Relaxed point defects in ErSiO (R-3m)

Each is one defect in a periodic cell, named by the atoms that it adds and removes. Nearby atoms may have rearranged, and its site needn't be the most stable one. Unless it was free, the lattice is the bulk crystal's, which may come from another functional.

One Er vacancy (Er15O16Si16, charge -3), loosely relaxed in r2SCAN:
47
Lattice="-7.4917 -6.488 0 7.4917 -6.488 0 1.8729 -5.4066 8.2243" pbc="T T T"
Si -1.865 -7.568 0.414
Si -0.007 -10.791 0.516
Si -5.598 -7.594 0.525
Si 1.85 -7.578 0.489
Si 5.607 -7.593 0.53
Si -3.75 -4.337 0.504
Si -0.016 -4.332 0.514
Si 3.758 -4.325 0.516
Er -3.72 -8.657 2.685
Er 3.706 -8.665 2.704
Er -0.022 -8.618 2.674
Er -1.893 -5.409 2.694
Er 1.882 -5.402 2.709
Er -1.858 -11.915 2.783
Er 1.837 -11.912 2.782
Er 7.486 -8.635 2.803
O -0.008 -12.989 3.065
O 5.547 -9.754 3.228
O -1.839 -9.691 3.22
O 1.811 -9.683 3.214
O -3.719 -6.532 3.213
O -0.008 -6.46 3.245
O 3.707 -6.538 3.226
O 1.936 -3.264 3.222
O -2.117 -11.75 4.926
O 2.134 -11.737 4.915
O 7.498 -8.972 4.936
O 5.622 -11.904 4.984
O -3.715 -8.652 4.961
O 3.723 -8.653 4.971
O -0.001 -8.595 4.968
O 1.884 -5.416 4.982
Er 3.725 -12.979 5.508
Er -1.853 -9.751 5.508
Er -5.6 -9.723 5.514
Er 1.854 -9.745 5.508
Er 5.617 -9.728 5.516
Er 0.006 -6.463 5.52
Er 3.776 -6.491 5.521
Si -1.865 -14.06 7.699
Si 1.868 -14.052 7.671
Si -0.007 -10.805 7.7
Si 5.609 -14.052 7.75
Si -3.761 -10.817 7.782
Si 3.749 -10.796 7.77
Si 7.497 -10.829 7.775
Si 1.874 -7.561 7.78

One Si vacancy (Er16O16Si15, charge -2), relaxed in r2SCAN:
47
Lattice="-7.4917 -6.488 0 7.4917 -6.488 0 1.8729 -5.4066 8.2243" pbc="T T T"
Si -5.593 -7.608 0.447
Si -3.694 -4.341 0.427
Si -0.045 -4.333 0.445
Si 0.028 -10.769 0.458
Si 1.85 -7.616 0.451
Si 5.612 -7.576 0.473
Si 3.734 -4.287 0.45
Er -1.869 -11.869 2.688
Er 1.882 -11.92 2.676
Er -3.802 -8.687 2.654
Er 0.062 -8.694 2.651
Er 3.734 -8.645 2.688
Er 7.495 -8.641 2.691
Er 1.861 -5.421 2.674
Er -1.875 -5.339 2.65
O -0.005 -12.974 3.233
O -1.876 -9.674 3.187
O -3.689 -6.524 3.186
O -0.046 -6.518 3.192
O 3.745 -6.487 3.237
O 1.863 -3.257 3.248
O 1.888 -9.763 3.252
O 5.612 -9.718 3.256
O 0.016 -15.136 4.976
O -1.867 -11.859 4.954
O 1.914 -11.919 4.952
O 5.625 -11.873 4.975
O -3.764 -8.655 4.983
O 0.019 -8.671 4.982
O 3.74 -8.649 4.972
O 1.859 -5.409 4.959
Er 3.768 -12.985 5.53
Er -1.864 -9.72 5.54
Er -0.009 -6.502 5.497
Er 3.762 -6.49 5.542
Er 0.007 -12.975 5.589
Er 1.878 -9.756 5.555
Er -5.618 -9.735 5.555
Er 5.617 -9.709 5.558
Si 5.615 -14.041 7.716
Si 1.873 -7.544 7.73
Si -1.762 -13.971 7.802
Si -3.74 -10.823 7.753
Si 3.742 -10.826 7.763
Si 7.501 -10.798 7.766
Si 1.697 -13.933 7.902
Si 0.01 -11.033 7.854

One Si vacancy (Er16O16Si15, charge -1, atomic moments summing to 0.5 μB), relaxed in r2SCAN:
47
Lattice="-7.4917 -6.488 0 7.4917 -6.488 0 1.8729 -5.4066 8.2243" pbc="T T T"
Si -3.699 -4.334 0.439
Si -0.032 -4.324 0.447
Si 0.008 -10.794 0.471
Si -5.546 -7.582 0.471
Si 1.794 -7.597 0.471
Si 5.615 -7.577 0.476
Si 3.731 -4.308 0.464
Er -1.875 -5.333 2.649
Er -1.875 -11.874 2.692
Er 1.894 -11.92 2.682
Er -3.807 -8.693 2.689
Er 0.06 -8.702 2.687
Er 3.736 -8.642 2.698
Er 7.495 -8.641 2.692
Er 1.846 -5.429 2.677
O -0.002 -12.967 3.225
O -1.88 -9.674 3.197
O -3.679 -6.526 3.188
O -0.06 -6.526 3.191
O 3.736 -6.484 3.236
O 1.858 -3.267 3.248
O 1.89 -9.757 3.256
O 5.612 -9.715 3.253
O 1.915 -11.916 4.95
O 0.014 -15.131 4.965
O -1.868 -11.861 4.956
O 5.624 -11.87 4.971
O -3.772 -8.654 4.993
O 0.022 -8.666 4.983
O 3.759 -8.635 4.988
O 1.856 -5.415 4.956
Er 0.011 -12.965 5.549
Er 3.772 -12.977 5.513
Er -5.629 -9.742 5.542
Er -1.863 -9.718 5.541
Er 5.627 -9.716 5.544
Er -0.013 -6.498 5.496
Er 3.755 -6.472 5.527
Er 1.887 -9.749 5.555
Si 5.591 -14.048 7.725
Si -3.731 -10.809 7.748
Si 3.734 -10.822 7.75
Si 1.901 -7.546 7.729
Si -1.704 -14.004 7.813
Si 1.672 -13.994 7.838
Si 0.02 -10.987 7.829
Si 7.489 -10.81 7.757

One O vacancy (Er16O15Si16, charge -1, atomic moments summing to 0.5 μB), loosely relaxed in r2SCAN:
47
Lattice="-7.4917 -6.488 0 7.4917 -6.488 0 1.8729 -5.4066 8.2243" pbc="T T T"
Si -0.001 -10.833 0.52
Si -5.639 -7.568 0.508
Si -1.864 -7.585 0.496
Si 1.883 -7.58 0.478
Si 5.63 -7.563 0.501
Si -3.74 -4.325 0.48
Si -0.002 -4.329 0.468
Si 3.745 -4.337 0.481
Er -1.906 -11.866 2.678
Er 1.913 -11.851 2.678
Er -0.006 -8.665 2.696
Er 7.483 -8.708 2.692
Er -3.757 -8.644 2.7
Er 3.771 -8.635 2.706
Er -1.868 -5.423 2.703
Er 1.873 -5.416 2.709
O 1.884 -9.719 3.25
O -3.735 -6.498 3.24
O 0.005 -6.496 3.244
O 1.878 -3.26 3.249
O 5.623 -9.756 3.253
O -1.891 -9.722 3.264
O 3.727 -6.495 3.256
O 0.014 -15.108 4.942
O -1.859 -11.901 4.938
O 1.847 -11.926 4.925
O 5.626 -11.892 4.988
O -3.752 -8.642 4.991
O 0.004 -8.644 4.972
O 3.756 -8.648 4.987
O 1.876 -5.389 4.983
Er -0.021 -12.98 5.531
Er 3.753 -12.972 5.516
Er -5.607 -9.724 5.521
Er -1.867 -9.734 5.516
Er 1.875 -9.743 5.505
Er 5.621 -9.725 5.522
Er 0.012 -6.497 5.53
Er 3.747 -6.487 5.525
Si 1.874 -14.059 7.743
Si -1.881 -14.039 7.739
Si 5.636 -14.047 7.733
Si -0.004 -10.818 7.739
Si 3.729 -10.807 7.728
Si 1.872 -7.558 7.735
Si -3.739 -10.806 7.753
Si 7.499 -10.798 7.754

One interstitial Er atom (Er17O16Si16, charge +3), loosely relaxed in r2SCAN:
49
Lattice="-7.4917 -6.488 0 7.4917 -6.488 0 1.8729 -5.4066 8.2243" pbc="T T T"
Si -5.608 -7.306 0.358
Si -0.227 -4.451 0.364
Si 3.978 -4.465 0.372
Si -0.002 -10.801 0.496
Si -1.822 -7.569 0.512
Si 1.871 -7.642 0.5
Si 5.576 -7.569 0.506
Si -3.749 -4.311 0.495
Er 1.884 -3.248 0.927
Er -1.865 -11.891 2.728
Er 1.871 -11.861 2.727
Er 0.014 -8.68 2.714
Er 3.726 -8.68 2.72
Er -1.896 -5.402 2.731
Er 7.31 -8.554 2.772
Er -3.579 -8.543 2.77
Er 1.871 -5.632 2.783
O 1.87 -3.253 3.055
O -0.008 -12.95 3.238
O -1.851 -9.74 3.236
O 1.875 -9.74 3.246
O 5.578 -9.741 3.249
O -3.745 -6.451 3.246
O -0.034 -6.529 3.241
O 3.767 -6.539 3.245
O 0.011 -15.15 4.944
O -3.738 -8.641 4.933
O 1.891 -5.396 4.939
O -1.87 -11.89 4.965
O 1.881 -11.886 4.974
O 5.626 -11.888 4.977
O 0.011 -8.662 4.978
O 3.753 -8.656 5.016
Er -5.611 -9.73 5.437
Er 0.027 -12.965 5.489
Er 3.744 -12.974 5.508
Er -1.856 -9.733 5.489
Er 1.877 -9.732 5.492
Er 5.614 -9.746 5.504
Er -0.024 -6.506 5.488
Er 3.774 -6.491 5.494
Si 7.644 -10.883 7.647
Si -3.751 -10.634 7.644
Si 1.873 -14.065 7.712
Si 5.62 -14.058 7.716
Si -1.748 -13.993 7.662
Si 3.748 -10.955 7.676
Si -0.142 -10.888 7.662
Si 1.767 -7.493 7.667

One interstitial Er atom (Er17O16Si16, charge +2, atomic moments summing to 0.5 μB), loosely relaxed in r2SCAN:
49
Lattice="-7.4917 -6.488 0 7.4917 -6.488 0 1.8729 -5.4066 8.2243" pbc="T T T"
Si -5.606 -7.324 0.345
Si -0.28 -4.391 0.358
Si 4.013 -4.432 0.352
Si 0.001 -10.813 0.488
Si 1.873 -7.671 0.502
Si -1.805 -7.573 0.506
Si 5.56 -7.57 0.502
Si -3.748 -4.326 0.487
Er 1.875 -3.269 0.89
Er -1.866 -11.889 2.718
Er 1.869 -11.869 2.721
Er 0.021 -8.681 2.711
Er 3.722 -8.681 2.724
Er -1.893 -5.395 2.726
Er 7.306 -8.567 2.756
Er -3.576 -8.543 2.753
Er 1.875 -5.623 2.752
O 1.873 -3.235 3.045
O -0.012 -12.959 3.24
O -1.844 -9.737 3.242
O -0.03 -6.525 3.237
O 3.766 -6.539 3.244
O 1.877 -9.75 3.26
O 5.568 -9.739 3.272
O -3.742 -6.45 3.251
O 0.007 -15.155 4.941
O -3.731 -8.638 4.926
O 1.897 -5.381 4.92
O -1.875 -11.883 4.952
O 1.879 -11.895 4.976
O 5.63 -11.89 4.98
O 0.018 -8.662 4.978
O 3.746 -8.648 5.026
Er -5.607 -9.728 5.431
Er 0.014 -12.974 5.494
Er 3.748 -12.973 5.519
Er -1.855 -9.733 5.495
Er 1.88 -9.743 5.52
Er 5.609 -9.749 5.534
Er -0.01 -6.503 5.491
Er 3.771 -6.487 5.51
Si 7.641 -10.893 7.645
Si -3.752 -10.64 7.647
Si 1.882 -14.072 7.718
Si 5.614 -14.066 7.724
Si -1.727 -13.973 7.673
Si 3.74 -10.958 7.726
Si -0.132 -10.898 7.66
Si 1.743 -7.471 7.678

One interstitial Si atom (Er16O16Si17, charge +2), loosely relaxed in r2SCAN:
49
Lattice="-7.4917 -6.488 0 7.4917 -6.488 0 1.8729 -5.4066 8.2243" pbc="T T T"
Si -0.013 -10.863 0.281
Si -5.633 -7.589 0.442
Si 1.89 -7.626 0.532
Si 5.628 -7.576 0.519
Si -0.011 -4.408 0.532
Si 3.709 -4.362 0.515
Si -1.858 -7.617 0.567
Si -3.732 -4.357 0.551
Si 0.105 -13.023 1.628
O 0.06 -11.204 2.076
Er -2.126 -11.804 2.752
Er -3.77 -8.657 2.77
Er 0.007 -8.744 2.803
Er 3.784 -8.648 2.779
Er -1.821 -5.508 2.785
Er 1.826 -5.501 2.763
Er -0.032 -2.448 2.762
Er 2.171 -11.756 2.878
O 5.576 -9.843 3.303
O -1.945 -9.708 3.299
O 0.011 -6.597 3.321
O -3.661 -6.55 3.348
O 3.672 -6.527 3.327
O 1.882 -3.339 3.252
O 1.958 -9.658 3.362
O -1.81 -11.973 4.95
O -0.022 -15.135 4.975
O 1.866 -11.953 5.032
O -3.767 -8.704 5.044
O -0.006 -8.732 5.046
O 5.655 -11.954 5.067
O 3.8 -8.662 5.08
O 1.863 -5.437 5.056
Er -5.626 -9.767 5.478
Er 0.008 -13.017 5.642
Er 3.785 -13.038 5.61
Er -1.866 -9.777 5.554
Er 5.611 -9.792 5.576
Er 1.908 -9.746 5.602
Er 0.018 -6.569 5.585
Er 3.747 -6.527 5.577
Si -3.704 -10.831 7.746
Si -1.823 -14.079 7.832
Si 1.875 -14.079 7.82
Si 5.593 -14.112 7.8
Si -0.022 -10.862 7.796
Si 3.736 -10.86 7.776
Si 7.435 -10.84 7.762
Si 1.851 -7.649 7.776

One interstitial Si atom (Er16O16Si17, charge -2), loosely relaxed in r2SCAN:
49
Lattice="-7.4917 -6.488 0 7.4917 -6.488 0 1.8729 -5.4066 8.2243" pbc="T T T"
Si -0.354 -6.921 0.109
Si 0.002 -10.924 0.532
Si -5.589 -7.615 0.467
Si 1.961 -7.608 0.499
Si 5.641 -7.58 0.501
Si -0.06 -4.352 0.5
Si 3.758 -4.371 0.506
Si -3.852 -4.235 0.507
Si -2.565 -7.282 0.603
Er -0.02 -8.61 2.603
Er -1.867 -11.918 2.731
Er 1.843 -11.899 2.733
Er -3.79 -8.664 2.725
Er 3.7 -8.665 2.697
Er 7.462 -8.669 2.716
Er -1.935 -5.428 2.696
Er 1.82 -5.445 2.676
O -1.87 -9.747 3.202
O 5.587 -9.745 3.247
O 1.832 -3.288 3.241
O -0.002 -13.016 3.27
O 1.824 -9.736 3.251
O -0.043 -6.493 3.32
O 3.733 -6.503 3.255
O -3.812 -6.482 3.369
O -3.724 -8.702 4.932
O -0.022 -8.654 4.929
O -0.007 -15.161 4.99
O -1.864 -11.918 5
O 1.831 -11.883 4.961
O 5.603 -11.898 4.993
O 3.705 -8.681 4.969
O 1.869 -5.441 4.973
Er -5.615 -9.77 5.494
Er 1.825 -9.758 5.529
Er 5.603 -9.754 5.512
Er -1.863 -9.744 5.494
Er -0.015 -6.521 5.529
Er 3.728 -6.517 5.514
Er 3.728 -12.998 5.565
Er 0.041 -12.996 5.675
Si 2.192 -14.351 7.606
Si -1.962 -14.176 7.663
Si 5.681 -14.018 7.728
Si -3.754 -10.827 7.742
Si 7.482 -10.819 7.747
Si -0.165 -10.671 7.709
Si 3.7 -10.823 7.76
Si 1.853 -7.558 7.761

One interstitial Si atom (Er16O16Si17, charge -4), relaxed in r2SCAN:
49
Lattice="-7.4917 -6.488 0 7.4917 -6.488 0 1.8729 -5.4066 8.2243" pbc="T T T"
Si 0.045 -6.926 0.071
Si -0.005 -10.889 0.522
Si -5.557 -7.578 0.492
Si 5.565 -7.585 0.485
Si -3.795 -4.309 0.533
Si 0.009 -4.295 0.49
Si 3.813 -4.281 0.535
Si -2.228 -7.386 0.645
Si 2.307 -7.329 0.653
Er 0.014 -8.539 2.548
Er -1.858 -11.879 2.736
Er 1.874 -11.87 2.723
Er 7.476 -8.657 2.676
Er -3.726 -8.602 2.703
Er 3.74 -8.613 2.722
Er -1.94 -5.422 2.697
Er 1.894 -5.393 2.665
O 0.006 -12.997 3.244
O 1.869 -3.226 3.231
O -1.809 -9.743 3.255
O 1.851 -9.714 3.256
O 5.596 -9.747 3.263
O -0.023 -6.465 3.316
O -3.796 -6.459 3.416
O 3.816 -6.463 3.383
O -0.044 -15.168 4.89
O -3.697 -8.704 4.916
O 1.882 -5.429 4.938
O -1.827 -11.888 5.039
O 1.822 -11.865 4.962
O 5.601 -11.901 5.039
O 3.73 -8.655 5.003
O 0.01 -8.628 4.966
Er -5.612 -9.753 5.489
Er 5.616 -9.751 5.529
Er -1.842 -9.727 5.512
Er 0.011 -6.491 5.539
Er 0.033 -13.03 5.618
Er 1.845 -9.734 5.553
Er 3.749 -6.484 5.581
Er 3.686 -13.018 5.653
Si 1.827 -14.385 7.463
Si -1.863 -14.078 7.722
Si 5.622 -14.089 7.732
Si -3.764 -10.802 7.748
Si 7.506 -10.803 7.754
Si -0.038 -10.723 7.776
Si 3.812 -10.692 7.766
Si 1.878 -7.483 7.761

One interstitial Si atom (Er16O16Si17, charge +1, atomic moments summing to 0.6 μB), loosely relaxed in r2SCAN:
49
Lattice="-7.4917 -6.488 0 7.4917 -6.488 0 1.8729 -5.4066 8.2243" pbc="T T T"
Si -0.002 -10.896 0.306
Si 1.866 -7.651 0.519
Si 5.573 -7.652 0.525
Si -1.893 -7.632 0.54
Si -3.69 -4.352 0.489
Si -0.031 -4.433 0.494
Si 3.703 -4.355 0.494
Si -5.754 -7.571 0.565
O 0.084 -11.111 2.052
Si 0.305 -12.979 2.234
Er -2.125 -11.815 2.702
Er 1.828 -5.517 2.747
Er -0.089 -2.518 2.68
Er -0.02 -8.751 2.797
Er -3.82 -8.655 2.756
Er 3.802 -8.615 2.765
Er -1.795 -5.528 2.766
Er 2.356 -11.624 2.891
O 1.846 -3.376 3.236
O 5.531 -9.883 3.316
O -1.986 -9.707 3.285
O -3.608 -6.566 3.35
O 0.014 -6.604 3.315
O 3.679 -6.513 3.327
O 1.944 -9.543 3.369
O -0.039 -15.156 4.942
O -1.808 -11.969 4.929
O 1.967 -11.875 5.041
O -3.814 -8.72 5.028
O -0.03 -8.738 5.047
O 5.675 -11.952 5.068
O 3.82 -8.644 5.072
O 1.862 -5.457 5.05
Er 0.057 -12.991 5.49
Er -5.664 -9.789 5.473
Er -1.89 -9.779 5.536
Er 3.813 -13.055 5.608
Er 5.617 -9.782 5.576
Er 1.913 -9.712 5.607
Er 0.005 -6.57 5.594
Er 3.759 -6.519 5.583
Si 5.582 -14.117 7.727
Si -0.008 -10.903 7.732
Si -1.905 -14.061 7.822
Si 1.839 -14.105 7.787
Si -3.69 -10.861 7.759
Si 3.732 -10.878 7.778
Si 7.445 -10.876 7.777
Si 1.823 -7.649 7.78

One interstitial Si atom (Er16O16Si17, charge -1, atomic moments summing to 0.4 μB), relaxed in r2SCAN:
49
Lattice="-7.4917 -6.488 0 7.4917 -6.488 0 1.8729 -5.4066 8.2243" pbc="T T T"
Si -0.637 -6.951 0.446
Si 0 -10.874 0.524
Si -5.626 -7.614 0.455
Si 1.905 -7.611 0.459
Si 5.634 -7.601 0.488
Si -3.001 -7.008 0.483
Si -3.751 -4.375 0.492
Si 0.002 -4.362 0.498
Si 3.761 -4.367 0.516
Er -1.868 -11.902 2.704
Er 1.883 -11.937 2.731
Er -3.801 -8.665 2.709
Er 0.044 -8.658 2.696
Er 3.756 -8.68 2.67
Er 7.472 -8.667 2.702
Er -1.886 -5.459 2.738
Er 1.835 -5.446 2.704
O 1.888 -9.77 3.234
O 5.619 -9.777 3.236
O -1.874 -9.696 3.179
O 3.736 -6.515 3.217
O 1.841 -3.282 3.243
O 0.005 -13.002 3.261
O -3.772 -6.515 3.396
O 0.004 -6.509 3.386
O 3.749 -8.673 4.928
O -0.001 -15.154 4.974
O -1.873 -11.893 4.956
O 1.861 -11.905 5.001
O 5.624 -11.911 5.023
O -3.75 -8.709 4.962
O 0.017 -8.683 4.957
O 1.895 -5.429 4.991
Er -5.623 -9.766 5.505
Er 5.624 -9.758 5.501
Er -1.872 -9.731 5.477
Er 1.894 -9.747 5.497
Er 3.744 -6.518 5.498
Er 0.005 -12.986 5.59
Er 3.757 -13.016 5.566
Er 0.01 -6.526 5.563
Si -2.002 -14.204 7.618
Si 2.017 -14.215 7.642
Si -0.014 -10.654 7.574
Si 5.662 -14.066 7.748
Si -3.751 -10.832 7.742
Si 1.861 -7.578 7.742
Si 3.754 -10.812 7.757
Si 7.498 -10.821 7.753

Er in place of one Si atom (Er17O16Si15, charge +1), loosely relaxed in r2SCAN:
48
Lattice="-7.4917 -6.488 0 7.4917 -6.488 0 1.8729 -5.4066 8.2243" pbc="T T T"
Si 3.718 -4.244 0.449
Si 0.041 -10.754 0.478
Si -5.613 -7.561 0.506
Si 1.871 -7.568 0.508
Si 5.623 -7.53 0.494
Si -3.721 -4.329 0.471
Si -0.021 -4.32 0.481
Er -1.86 -8.292 0.746
Er 1.929 -11.918 2.703
Er -1.872 -11.803 2.661
Er 3.771 -8.609 2.687
Er 7.441 -8.592 2.696
Er 1.796 -5.422 2.693
Er -1.862 -5.306 2.716
Er -3.969 -8.699 2.822
Er 0.229 -8.704 2.857
O -1.862 -9.461 2.992
O -0.009 -12.906 3.204
O 5.611 -9.689 3.249
O -0.064 -6.552 3.224
O -3.667 -6.536 3.205
O 3.741 -6.416 3.187
O 1.982 -9.803 3.299
O 1.744 -3.286 3.283
O -1.869 -11.754 4.903
O 3.725 -8.609 4.926
O -0.014 -15.076 4.981
O 1.937 -11.933 4.976
O 5.655 -11.851 4.984
O -3.759 -8.728 4.967
O 1.82 -5.423 4.954
O 0.059 -8.713 5.051
Er 3.724 -6.443 5.444
Er 3.817 -12.992 5.483
Er 0.002 -12.925 5.489
Er -5.672 -9.756 5.538
Er 5.605 -9.686 5.501
Er -0.009 -6.497 5.538
Er 1.957 -9.771 5.584
Er -1.872 -9.69 5.591
Si -2.098 -14.061 7.505
Si 2.11 -14.1 7.529
Si 1.865 -7.529 7.748
Si 5.641 -14.02 7.753
Si -3.742 -10.814 7.759
Si 3.749 -10.808 7.771
Si 7.494 -10.753 7.761
Si 0.008 -11.001 7.907

Er in place of one Si atom (Er17O16Si15, charge -1), loosely relaxed in r2SCAN:
48
Lattice="-7.4917 -6.488 0 7.4917 -6.488 0 1.8729 -5.4066 8.2243" pbc="T T T"
Si 0.051 -10.769 0.476
Si -5.622 -7.559 0.505
Si 1.867 -7.56 0.525
Si 5.615 -7.543 0.513
Si -3.715 -4.36 0.481
Si -0.038 -4.361 0.481
Si 3.706 -4.274 0.465
Er -1.865 -8.409 0.576
Er -1.874 -11.883 2.694
Er 1.863 -11.873 2.725
Er 3.744 -8.67 2.69
Er 7.456 -8.64 2.706
Er -1.856 -5.487 2.713
Er 1.862 -5.368 2.707
Er -3.792 -8.606 2.818
Er 0.065 -8.598 2.866
O -0.008 -12.949 3.24
O -1.844 -9.708 3.155
O 5.603 -9.748 3.221
O 3.729 -6.469 3.218
O 1.87 -9.746 3.296
O -3.792 -6.449 3.285
O 0.071 -6.448 3.328
O 1.846 -3.229 3.272
O -0.012 -15.129 4.943
O 3.702 -8.661 4.911
O -1.894 -11.855 4.955
O 1.88 -11.897 5.009
O 5.654 -11.889 4.998
O -3.7 -8.677 4.958
O 1.873 -5.376 5.001
O 0.013 -8.635 5.057
Er 3.785 -12.963 5.516
Er -5.616 -9.723 5.53
Er 5.593 -9.721 5.488
Er 3.72 -6.492 5.472
Er -0.011 -12.982 5.55
Er 1.882 -9.76 5.581
Er -1.845 -9.75 5.57
Er 0.022 -6.448 5.58
Si -2.152 -14.111 7.491
Si 2.155 -14.121 7.505
Si -3.736 -10.813 7.744
Si 5.624 -14.026 7.784
Si -0.002 -11.014 7.824
Si 3.743 -10.809 7.756
Si 7.492 -10.738 7.755
Si 1.86 -7.54 7.78

Er in place of one Si atom (Er17O16Si15, charge -3), loosely relaxed in r2SCAN:
48
Lattice="-7.4917 -6.488 0 7.4917 -6.488 0 1.8729 -5.4066 8.2243" pbc="T T T"
Er -1.823 -8.194 0.325
Si -0.001 -4.318 0.44
Si -5.612 -7.513 0.504
Si 1.851 -7.492 0.547
Si 5.615 -7.533 0.505
Si -3.734 -4.311 0.469
Si -0.053 -10.735 0.587
Si 3.794 -4.259 0.562
Er 1.846 -11.864 2.696
Er -1.874 -11.83 2.695
Er 3.734 -8.661 2.669
Er 7.48 -8.64 2.681
Er -1.854 -5.478 2.666
Er 1.893 -5.37 2.696
Er -3.649 -8.627 2.768
Er -0.059 -8.611 2.845
O 0 -12.975 3.241
O 1.853 -9.736 3.242
O 5.622 -9.736 3.21
O 3.729 -6.48 3.245
O -3.766 -6.442 3.244
O 1.874 -3.227 3.239
O 0.057 -6.435 3.313
O -1.829 -9.811 3.486
O -0.001 -15.136 4.921
O 3.695 -8.671 4.868
O -3.701 -8.641 4.916
O -1.905 -11.952 5.012
O 1.87 -11.887 4.957
O 5.642 -11.877 4.959
O 1.873 -5.361 4.989
O 0.007 -8.587 5.061
Er -0.009 -12.982 5.51
Er 3.775 -12.958 5.488
Er -5.585 -9.705 5.501
Er 1.864 -9.734 5.549
Er 5.591 -9.724 5.486
Er 3.706 -6.509 5.49
Er -1.845 -9.778 5.628
Er 0.011 -6.44 5.569
Si -2.24 -14.189 7.492
Si 2.317 -14.213 7.492
Si 0.013 -10.859 7.739
Si 3.77 -10.767 7.714
Si 7.489 -10.736 7.742
Si 5.592 -13.99 7.785
Si -3.783 -10.75 7.753
Si 1.875 -7.51 7.76

Er in place of one Si atom (Er17O16Si15, charge -2, atomic moments summing to 0.7 μB), loosely relaxed in r2SCAN:
48
Lattice="-7.4917 -6.488 0 7.4917 -6.488 0 1.8729 -5.4066 8.2243" pbc="T T T"
Er -1.838 -8.22 0.363
Si -0.018 -10.749 0.536
Si -5.611 -7.524 0.507
Si 1.854 -7.511 0.539
Si 5.615 -7.535 0.502
Si -3.731 -4.324 0.471
Si -0.006 -4.318 0.454
Si 3.764 -4.262 0.524
Er -1.878 -11.86 2.71
Er 1.861 -11.864 2.707
Er 3.734 -8.66 2.667
Er 7.474 -8.635 2.686
Er -1.853 -5.479 2.678
Er 1.877 -5.363 2.7
Er -3.677 -8.618 2.785
Er -0.036 -8.6 2.86
O 0 -12.957 3.242
O 1.842 -9.733 3.25
O 5.617 -9.735 3.206
O 3.725 -6.473 3.227
O 1.868 -3.22 3.24
O -3.77 -6.442 3.255
O 0.059 -6.435 3.318
O -1.824 -9.804 3.421
O 0 -15.128 4.934
O 3.695 -8.669 4.867
O -3.695 -8.647 4.923
O -1.902 -11.936 5.004
O 1.883 -11.882 4.975
O 5.645 -11.876 4.969
O 1.876 -5.357 4.988
O 0.011 -8.59 5.065
Er -0.004 -12.977 5.516
Er 3.782 -12.958 5.495
Er -5.59 -9.704 5.499
Er 5.592 -9.718 5.47
Er 3.706 -6.507 5.478
Er -1.844 -9.774 5.605
Er 1.87 -9.735 5.551
Er 0.018 -6.429 5.571
Si -2.23 -14.169 7.482
Si 2.282 -14.187 7.486
Si 3.768 -10.773 7.735
Si 7.489 -10.739 7.744
Si 5.598 -13.996 7.783
Si 0.013 -10.881 7.751
Si -3.771 -10.77 7.752
Si 1.875 -7.509 7.768

Er in place of one O atom (Er17O15Si16, charge +1, atomic moments summing to 1.8 μB), loosely relaxed in r2SCAN:
48
Lattice="-7.4917 -6.488 0 7.4917 -6.488 0 1.8729 -5.4066 8.2243" pbc="T T T"
Si 0.005 -10.663 0.382
Si -5.492 -7.664 0.373
Si 5.499 -7.645 0.375
Si -1.884 -7.561 0.513
Si 1.871 -7.569 0.511
Si -0.014 -4.394 0.486
Si -3.692 -4.324 0.5
Si 3.706 -4.308 0.488
Er 0.008 -12.987 1.389
Er -1.844 -5.459 2.738
Er 1.828 -5.461 2.735
Er -2.186 -11.689 2.81
Er 2.163 -11.683 2.815
Er -0.012 -8.664 2.754
Er -3.802 -8.599 2.751
Er 3.791 -8.612 2.755
Er 0.002 -2.536 2.818
O 5.546 -9.819 3.295
O -1.929 -9.614 3.285
O 1.906 -9.601 3.29
O -3.686 -6.495 3.29
O -0.001 -6.533 3.27
O 3.656 -6.502 3.285
O 1.944 -3.343 3.294
O 0.012 -15.15 4.981
O -1.888 -11.88 4.972
O 1.911 -11.852 4.982
O 5.643 -11.92 5.02
O -0.008 -8.664 5.012
O -3.766 -8.628 5.021
O 3.784 -8.638 5.024
O 1.86 -5.425 5.054
Er 0.008 -12.96 5.391
Er 3.766 -12.974 5.546
Er 5.612 -9.754 5.547
Er -5.594 -9.744 5.544
Er -1.878 -9.704 5.543
Er 0.003 -6.505 5.536
Er 3.735 -6.502 5.546
Er 1.886 -9.694 5.552
Si -1.773 -14.078 7.675
Si 5.536 -14.097 7.716
Si 1.856 -13.939 7.704
Si -3.684 -10.78 7.729
Si -0.004 -10.837 7.72
Si 3.744 -10.818 7.745
Si 7.437 -10.778 7.721
Si 1.873 -7.648 7.72

Er in place of one O atom (Er17O15Si16, charge +3), loosely relaxed in r2SCAN:
48
Lattice="-7.4917 -6.488 0 7.4917 -6.488 0 1.8729 -5.4066 8.2243" pbc="T T T"
Si 0.007 -10.571 0.405
Si -5.409 -7.712 0.416
Si 5.415 -7.682 0.414
Si -1.877 -7.553 0.547
Si 1.877 -7.555 0.534
Si -0.008 -4.4 0.521
Si -3.691 -4.313 0.544
Si 3.686 -4.317 0.528
Er 0.017 -12.989 1.092
Er -2.101 -11.759 2.785
Er 2.081 -11.74 2.786
Er -3.766 -8.63 2.782
Er -0.007 -8.63 2.777
Er 3.75 -8.631 2.782
Er -1.856 -5.445 2.756
Er 1.842 -5.442 2.755
Er -0.005 -2.438 2.791
O 5.583 -9.787 3.284
O -1.905 -9.68 3.279
O 1.889 -9.662 3.29
O -3.718 -6.488 3.276
O 0.001 -6.503 3.288
O 3.688 -6.489 3.286
O 1.897 -3.313 3.294
O 0.014 -15.105 4.953
O -1.855 -11.912 4.955
O 1.864 -11.889 4.951
O 5.633 -11.907 5.024
O -0.003 -8.653 5.019
O -3.756 -8.64 5.021
O 3.766 -8.637 5.03
O 1.872 -5.41 5.064
Er 0.007 -12.965 5.49
Er 3.76 -12.968 5.526
Er -5.603 -9.732 5.529
Er -1.858 -9.726 5.526
Er 1.876 -9.724 5.544
Er 5.606 -9.746 5.53
Er 0.006 -6.493 5.529
Er 3.737 -6.492 5.538
Si -1.728 -14.111 7.69
Si 5.496 -14.118 7.702
Si 1.868 -13.894 7.702
Si -3.637 -10.762 7.724
Si 3.739 -10.819 7.743
Si 7.4 -10.745 7.727
Si 1.868 -7.687 7.725
Si -0.009 -10.827 7.751
